Relaxed structures: Fm-3m SrS(100) on P63/mmc MoSe2(0001)

5 cells of SrS(100) on 9 of MoSe2(0001), with [001] along [1-100]; the film is strained by −1.1% and −4.8% in the plane and +1.1% along its normal. The learned potential PET-MAD placed the film on the substrate, for up to three pairs of terminations. DFT then relaxed up to 6 Å on each side of the interface, with the rest of the substrate held and the rest of the film rigid, and the same atoms of each slab alone.

The interface (36 Mo, 30 S, 72 Se and 30 Sr atoms), relaxed in r2SCAN+rVV10:
168
Lattice="0 5.733 0 -14.8948 -2.8665 0 0 0 56" pbc="T T F"
Se -13.235 -1.911 7.242
Se -14.89 0.955 7.242
Se -11.58 0.955 7.242
Se -8.27 0.955 7.242
Se -4.96 0.955 7.242
Se -1.65 0.955 7.242
Se -9.925 3.822 7.242
Se -6.615 3.822 7.242
Se -3.305 3.822 7.242
Mo -14.892 -0.956 8.896
Mo -11.582 -0.956 8.896
Mo -8.272 -0.956 8.896
Mo -13.237 1.91 8.896
Mo -9.927 1.91 8.896
Mo -6.617 1.91 8.896
Mo -3.307 1.91 8.896
Mo -4.962 4.777 8.896
Mo -1.652 4.777 8.896
Se -13.237 -1.913 10.545
Se -14.892 0.954 10.545
Se -11.582 0.954 10.545
Se -8.273 0.954 10.545
Se -4.963 0.954 10.545
Se -1.653 0.954 10.545
Se -9.928 3.821 10.545
Se -6.617 3.821 10.545
Se -3.308 3.82 10.545
Se -11.585 -0.955 13.83
Se -8.275 -0.956 13.83
Se -4.965 -0.956 13.83
Se -13.24 1.911 13.83
Se -9.93 1.911 13.83
Se -6.62 1.911 13.83
Se -3.31 1.911 13.83
Se 0 1.911 13.83
Se -1.655 4.777 13.83
Mo -13.24 -1.911 15.489
Mo -9.93 -1.911 15.489
Mo -11.585 0.955 15.489
Mo -8.275 0.955 15.489
Mo -4.965 0.955 15.489
Mo -1.655 0.955 15.489
Mo -6.62 3.822 15.489
Mo -3.31 3.822 15.489
Mo 0 3.822 15.489
Se -11.585 -0.955 17.149
Se -8.275 -0.956 17.149
Se -4.965 -0.956 17.149
Se -13.24 1.911 17.149
Se -9.93 1.911 17.149
Se -6.62 1.911 17.149
Se -3.31 1.911 17.149
Se 0 1.911 17.149
Se -1.655 4.777 17.149
Se -13.24 -1.911 20.393
Se -9.93 -1.911 20.393
Se -11.585 0.955 20.393
Se -8.275 0.955 20.393
Se -4.965 0.955 20.393
Se -1.655 0.955 20.393
Se -6.62 3.822 20.393
Se -3.31 3.822 20.393
Se 0 3.822 20.393
Mo -11.585 -0.955 22.052
Mo -8.275 -0.956 22.052
Mo -4.965 -0.956 22.052
Mo -13.24 1.911 22.052
Mo -9.93 1.911 22.052
Mo -6.62 1.911 22.052
Mo -3.31 1.911 22.052
Mo 0 1.911 22.052
Mo -1.655 4.777 22.052
Se -13.24 -1.911 23.712
Se -9.93 -1.911 23.712
Se -11.585 0.955 23.712
Se -8.275 0.955 23.712
Se -4.965 0.955 23.712
Se -1.655 0.955 23.712
Se -6.62 3.822 23.712
Se -3.31 3.822 23.712
Se 0 3.822 23.712
Se -14.888 -0.957 26.966
Se -8.267 -0.955 26.964
Se -4.963 -0.952 26.962
Se -11.581 -0.95 26.964
Se -13.239 1.911 26.964
Se -9.924 1.917 26.963
Se -6.617 1.909 26.966
Se -3.305 1.917 26.963
Se -1.648 4.781 26.962
Mo -13.233 -1.914 28.622
Mo -9.924 -1.902 28.617
Mo -14.892 0.952 28.623
Mo -11.582 0.964 28.617
Mo -8.273 0.953 28.622
Mo -4.96 0.957 28.619
Mo -1.65 0.958 28.619
Mo -6.614 3.818 28.623
Mo -3.305 3.834 28.614
Se -14.886 -0.964 30.277
Se -8.263 -0.959 30.28
Se -4.964 -0.952 30.279
Se -11.581 -0.945 30.273
Se -13.242 1.906 30.28
Se -9.925 1.922 30.273
Se -6.618 1.903 30.277
Se -3.305 1.925 30.268
Se -1.646 4.782 30.278
Sr -12.278 0.482 33.548
Sr -9.297 3.348 33.548
Sr -3.341 3.345 33.548
S -9.299 0.48 33.57
Sr -6.32 0.487 33.556
S -3.341 0.475 33.567
Sr -0.361 0.486 33.555
S -12.277 3.348 33.57
S -6.319 3.357 33.577
S -0.362 3.356 33.576
S -12.277 0.481 36.567
Sr -9.299 0.481 36.565
S -6.32 0.484 36.57
Sr -3.341 0.48 36.565
S -0.362 0.483 36.569
Sr -12.277 3.348 36.565
S -9.299 3.348 36.567
Sr -6.32 3.35 36.567
S -3.341 3.346 36.567
Sr -0.362 3.35 36.567
Sr -12.278 0.482 39.603
S -9.299 0.482 39.603
Sr -6.32 0.482 39.603
S -3.341 0.482 39.603
Sr -0.362 0.482 39.603
S -12.278 3.348 39.603
Sr -9.299 3.348 39.603
S -6.32 3.348 39.603
Sr -3.341 3.348 39.603
S -0.362 3.348 39.603
S -12.278 0.482 42.649
Sr -9.299 0.482 42.649
S -6.32 0.482 42.649
Sr -3.341 0.482 42.649
S -0.362 0.482 42.649
Sr -12.278 3.348 42.649
S -9.299 3.348 42.649
Sr -6.32 3.348 42.649
S -3.341 3.348 42.649
Sr -0.362 3.348 42.649
Sr -12.272 0.484 45.697
S -9.295 0.487 45.679
Sr -6.314 0.484 45.697
S -3.337 0.487 45.679
Sr -0.356 0.484 45.697
S -12.274 3.353 45.679
Sr -9.293 3.35 45.697
S -6.316 3.353 45.679
Sr -3.335 3.35 45.697
S -0.358 3.353 45.679
S -12.272 0.485 48.717
Sr -9.294 0.484 48.672
S -6.315 0.485 48.717
Sr -3.336 0.484 48.672
S -0.356 0.485 48.717
Sr -12.273 3.35 48.672
S -9.293 3.352 48.717
Sr -6.315 3.35 48.672
S -3.336 3.352 48.717
Sr -0.357 3.35 48.672

The strained slab of Fm-3m SrS(100) alone (30 S and 30 Sr atoms), relaxed in r2SCAN+rVV10:
60
Lattice="0 5.733 0 -14.8948 -2.8665 0 0 0 28.8" pbc="T T F"
S -9.298 0.484 6.808
S -3.341 0.484 6.811
S -12.277 3.349 6.809
S -0.361 3.349 6.81
S -6.319 3.351 6.811
Sr -12.278 0.481 6.852
Sr -6.32 0.484 6.856
Sr -0.363 0.482 6.856
Sr -9.298 3.349 6.856
Sr -3.34 3.349 6.855
S -12.281 0.485 9.848
Sr -9.301 0.483 9.829
S -6.322 0.484 9.849
Sr -3.344 0.483 9.83
S -0.365 0.485 9.849
Sr -6.321 3.35 9.83
Sr -0.363 3.35 9.83
Sr -12.28 3.35 9.827
S -9.301 3.351 9.848
S -3.343 3.351 9.848
Sr -12.282 0.482 12.878
S -9.303 0.482 12.878
Sr -6.324 0.482 12.878
S -3.345 0.482 12.878
Sr -0.366 0.482 12.878
S -12.282 3.349 12.878
Sr -9.303 3.349 12.878
S -6.324 3.349 12.878
Sr -3.345 3.349 12.878
S -0.366 3.349 12.878
S -12.282 0.482 15.924
Sr -9.303 0.482 15.924
S -6.324 0.482 15.924
Sr -3.345 0.482 15.924
S -0.366 0.482 15.924
Sr -12.282 3.349 15.924
S -9.303 3.349 15.924
Sr -6.324 3.349 15.924
S -3.345 3.349 15.924
Sr -0.366 3.349 15.924
Sr -12.276 0.484 18.973
S -9.299 0.487 18.954
Sr -6.318 0.484 18.973
S -3.341 0.487 18.954
Sr -0.36 0.484 18.973
S -12.278 3.354 18.954
Sr -9.297 3.351 18.973
S -6.32 3.354 18.954
Sr -3.339 3.351 18.973
S -0.362 3.354 18.954
Sr -9.298 0.484 21.947
Sr -3.34 0.484 21.947
Sr -12.277 3.351 21.947
Sr -6.319 3.351 21.947
Sr -0.361 3.351 21.947
S -12.276 0.486 21.992
S -6.318 0.486 21.992
S -0.36 0.486 21.992
S -9.297 3.352 21.992
S -3.339 3.352 21.992
